Relaxed structures: BiScO3/PbZrO3 on LaInO3(001)

Each layer is strained to the substrate's lattice, and an alloy is one ordered cell. In a superlattice, the layers' middles were held while the interfaces relaxed.

Bulk BiScO3, strained in its (001) plane, started from a⁻a⁻c⁻ tilts (BiScO3), relaxed in r2SCAN:
{"group": "C2/c", "cell": {"a": 9.776, "b": 5.839, "c": 5.839, "beta": 126.02}, "sites": [["Bi", "4e", 0, 0.2304, 0.75], ["O", "4e", 0, 0.1586, 0.25], ["O", "8f", 0.2157, 0.4328, 0.1517], ["Sc", "4d", 0.25, 0.25, 0.5]]}

A superlattice of the two layers (11 Bi, 72 O, 13 Pb, 11 Sc and 13 Zr atoms), relaxed in r2SCAN:
120
Lattice="5.839 0 0 0 5.839 0 0 0 48.5532" pbc="T T T"
O 4.436 4.288 0.41
O 4.139 1.287 0.451
Bi 0.118 2.46 1.911
O 0.471 0.295 1.995
O 2.28 3.045 1.991
Bi 3.195 5.598 2.007
O 4.464 4.274 3.445
O 4.028 1.186 3.541
Sc 2.926 2.948 3.953
Sc 5.811 5.816 3.976
O 1.014 1.843 4.327
O 1.717 4.693 4.437
Bi 2.893 0.178 5.897
O 3.6 2.732 5.923
Bi 0.049 3.099 5.932
O 5.12 5.655 5.948
O 1.084 1.804 7.445
O 1.836 4.723 7.445
Sc 0 0 7.882
Sc 2.92 2.92 7.882
O 4.003 1.116 8.32
O 4.755 4.035 8.32
O 0.693 0.192 9.853
Bi 5.81 2.728 9.853
O 2.227 3.111 9.853
Bi 2.948 5.647 9.853
O 4.003 1.116 11.386
O 4.755 4.035 11.386
Sc 0 0 11.824
Sc 2.92 2.92 11.824
O 1.084 1.804 12.262
O 1.836 4.723 12.262
Bi 2.891 0.192 13.794
O 3.612 2.728 13.794
Bi 0.029 3.111 13.794
O 5.146 5.647 13.794
O 1.044 1.827 15.343
O 1.814 4.733 15.335
Sc 2.94 2.946 15.768
Sc 5.818 5.821 15.752
O 3.962 1.103 16.175
O 4.68 4.096 16.245
O 0.679 0.26 17.71
O 2.258 3.069 17.726
Bi 2.965 5.67 17.685
Bi 0.067 2.645 17.788
O 4.025 1.107 19.23
O 4.79 3.964 19.469
Sc 0.006 0.038 19.702
Sc 2.859 2.865 19.729
O 1.028 1.827 19.988
O 1.644 4.583 20.108
Bi 5.751 3.323 21.468
Pb 2.823 0.003 21.741
O 3.488 2.938 21.711
O 5.398 5.588 21.725
O 1.333 1.591 23.429
O 1.635 4.533 23.411
Zr 0.004 0.066 23.792
Zr 2.907 2.895 23.76
O 4.235 1.303 24.104
O 4.537 4.233 24.107
O 2.551 3.044 25.822
Pb 5.762 3.053 25.805
O 0.42 5.696 25.827
Pb 2.98 5.689 25.826
O 4.208 1.277 27.6
O 4.556 4.206 27.572
Zr 0.006 0.035 27.891
Zr 2.915 2.898 27.891
O 1.304 1.615 28.198
O 1.64 4.546 28.221
Pb 2.868 0.012 29.941
O 5.445 5.716 29.95
O 3.341 2.944 29.955
Pb 0.023 3.063 29.951
O 1.26 1.658 31.707
O 1.66 4.577 31.707
Zr 0 0 32.014
Zr 2.92 2.92 32.014
O 4.179 1.262 32.321
O 4.579 4.181 32.321
O 0.407 0.049 34.081
Pb 5.802 2.84 34.081
O 2.513 2.969 34.081
Pb 2.957 5.759 34.081
O 4.179 1.262 35.842
O 4.579 4.181 35.842
Zr 0 0 36.149
Zr 2.92 2.92 36.149
O 1.26 1.658 36.456
O 1.66 4.577 36.456
Pb 2.882 0.08 38.216
O 3.326 2.87 38.216
Pb 0.037 2.999 38.216
O 5.432 5.79 38.216
O 1.247 1.68 39.982
O 1.666 4.6 39.977
Zr 2.924 2.906 40.269
Zr 5.829 5.82 40.275
O 4.208 1.303 40.587
O 4.54 4.224 40.577
O 0.408 0.129 42.338
Pb 5.814 2.681 42.341
O 2.504 3.053 42.332
Pb 2.93 5.628 42.337
O 4.268 1.366 44.065
O 4.473 4.282 44.117
Zr 2.915 2.857 44.372
Zr 5.82 5.775 44.406
O 1.26 1.671 44.624
O 1.648 4.585 44.665
Pb 0.024 2.645 46.436
O 5.542 0.228 46.463
O 3.214 3.008 46.481
Pb 2.836 5.587 46.463
O 1.664 4.616 48.227
O 1.095 1.806 48.39
Zr 2.898 2.895 48.528
Sc 0.019 5.753 48.495
